Relaxed structures: Fm-3m PrH2(111) on R32 Ga7Te10(01-12)

11 cells of PrH2(111) on 1 of Ga7Te10(01-12), with [2-31] along [01-1-1]; the film is strained by +3.4% and −2.8% in the plane and −0.1% along its normal. The learned potential PET-MAD placed the film on the substrate, for up to three pairs of terminations. DFT then relaxed up to 6 Å on each side of the interface, with the rest of the substrate held and the rest of the film rigid, and the same atoms of each slab alone.

The strained slab of Fm-3m PrH2(111) alone (88 H and 44 Pr atoms), relaxed in r2SCAN+rVV10:
132
Lattice="10.2237 0 0 0 14.3833 0 0 0 25.6" pbc="T T F"
H 4.579 0.485 7.176
H 0.861 1.792 7.176
H 7.367 3.1 7.176
H 3.65 4.408 7.176
H 10.155 5.715 7.176
H 6.438 7.023 7.176
H 2.72 8.33 7.176
H 9.226 9.638 7.176
H 5.508 10.945 7.176
H 1.791 12.253 7.176
H 8.297 13.561 7.176
Pr 2.377 0.062 8.122
Pr 8.883 1.369 8.122
Pr 5.166 2.677 8.122
Pr 1.448 3.984 8.122
Pr 7.954 5.292 8.122
Pr 4.236 6.599 8.122
Pr 0.519 7.907 8.122
Pr 7.024 9.215 8.122
Pr 3.307 10.522 8.122
Pr 9.813 11.83 8.122
Pr 6.095 13.137 8.122
H 6.666 0.952 8.8
H 2.948 2.259 8.8
H 9.454 3.567 8.8
H 5.737 4.875 8.8
H 2.019 6.182 8.8
H 8.525 7.49 8.8
H 4.807 8.797 8.8
H 1.089 10.105 8.8
H 7.595 11.412 8.8
H 3.878 12.72 8.8
H 0.16 14.027 8.8
H 2.342 0.077 10.415
H 8.848 1.384 10.415
H 5.13 2.692 10.415
H 1.413 3.999 10.415
H 7.919 5.307 10.415
H 4.201 6.614 10.415
H 0.483 7.922 10.415
H 6.989 9.23 10.415
H 3.272 10.537 10.415
H 9.777 11.845 10.415
H 6.06 13.152 10.415
Pr 6.634 0.969 11.224
Pr 2.916 2.276 11.224
Pr 9.422 3.584 11.224
Pr 5.705 4.891 11.224
Pr 1.987 6.199 11.224
Pr 8.493 7.507 11.224
Pr 4.775 8.814 11.224
Pr 1.058 10.122 11.224
Pr 7.563 11.429 11.224
Pr 3.846 12.737 11.224
Pr 0.128 14.044 11.224
H 4.423 0.548 12.05
H 0.705 1.855 12.05
H 7.211 3.163 12.05
H 3.493 4.47 12.05
H 9.999 5.778 12.05
H 6.282 7.085 12.05
H 2.564 8.393 12.05
H 9.07 9.7 12.05
H 5.352 11.008 12.05
H 1.634 12.316 12.05
H 8.14 13.623 12.05
H 6.619 0.973 13.59
H 2.901 2.28 13.59
H 9.407 3.588 13.59
H 5.689 4.895 13.59
H 1.972 6.203 13.59
H 8.478 7.51 13.59
H 4.76 8.818 13.59
H 1.042 10.126 13.59
H 7.548 11.433 13.59
H 3.83 12.741 13.59
H 0.113 14.048 13.59
Pr 4.399 0.558 14.443
Pr 0.681 1.866 14.443
Pr 7.187 3.174 14.443
Pr 3.47 4.481 14.443
Pr 9.976 5.789 14.443
Pr 6.258 7.096 14.443
Pr 2.54 8.404 14.443
Pr 9.046 9.712 14.443
Pr 5.328 11.019 14.443
Pr 1.611 12.327 14.443
Pr 8.117 13.634 14.443
H 2.189 0.142 15.317
H 8.695 1.449 15.317
H 4.977 2.757 15.317
H 1.26 4.064 15.317
H 7.766 5.372 15.317
H 4.048 6.68 15.317
H 0.33 7.987 15.317
H 6.836 9.295 15.317
H 3.119 10.602 15.317
H 9.624 11.91 15.317
H 5.907 13.217 15.317
H 4.387 0.57 16.892
H 0.669 1.878 16.892
H 7.175 3.185 16.892
H 3.458 4.493 16.892
H 9.963 5.8 16.892
H 6.246 7.108 16.892
H 2.528 8.415 16.892
H 9.034 9.723 16.892
H 5.316 11.03 16.892
H 1.599 12.338 16.892
H 8.105 13.646 16.892
Pr 2.171 0.151 17.66
Pr 8.676 1.459 17.66
Pr 4.959 2.766 17.66
Pr 1.241 4.074 17.66
Pr 7.747 5.381 17.66
Pr 4.029 6.689 17.66
Pr 0.312 7.997 17.66
Pr 6.818 9.304 17.66
Pr 3.1 10.612 17.66
Pr 9.606 11.919 17.66
Pr 5.888 13.227 17.66
H 6.47 1.04 18.593
H 2.752 2.348 18.593
H 9.258 3.655 18.593
H 5.54 4.963 18.593
H 1.823 6.271 18.593
H 8.329 7.578 18.593
H 4.611 8.886 18.593
H 0.893 10.193 18.593
H 7.399 11.501 18.593
H 3.682 12.808 18.593
H 10.187 14.116 18.593
